Relaxed crystal structures

KMnF6 (C2/m), relaxed in r2SCAN+U:
{"group": "C2/m", "cell": {"a": 6.294, "b": 7.261, "c": 4.944, "beta": 102.31}, "sites": [["K", "2a", 0, 0, 0], ["Mn", "2d", 0, 0.5, 0.5], ["F", "4i", 0.2426, 0, 0.583], ["F", "8j", 0.0917, 0.3289, 0.7534]]}

CsMnF4 (P4/mbm), relaxed in r2SCAN+U:
{"group": "P4/mbm", "cell": {"a": 5.675, "c": 6.343}, "sites": [["Cs", "2b", 0, 0, 0.5], ["Mn", "2d", 0, 0.5, 0], ["F", "4g", 0.2336, 0.7336, 0], ["F", "4f", 0, 0.5, 0.2893]]}

KMnCrF6 (F-43m), relaxed in r2SCAN+U:
{"group": "F-43m", "cell": {"a": 8.031}, "sites": [["K", "4c", 0.25, 0.25, 0.25], ["Mn", "4a", 0, 0, 0], ["Cr", "4b", 0.5, 0.5, 0.5], ["F", "24f", 0.2609, 0, 0]]}
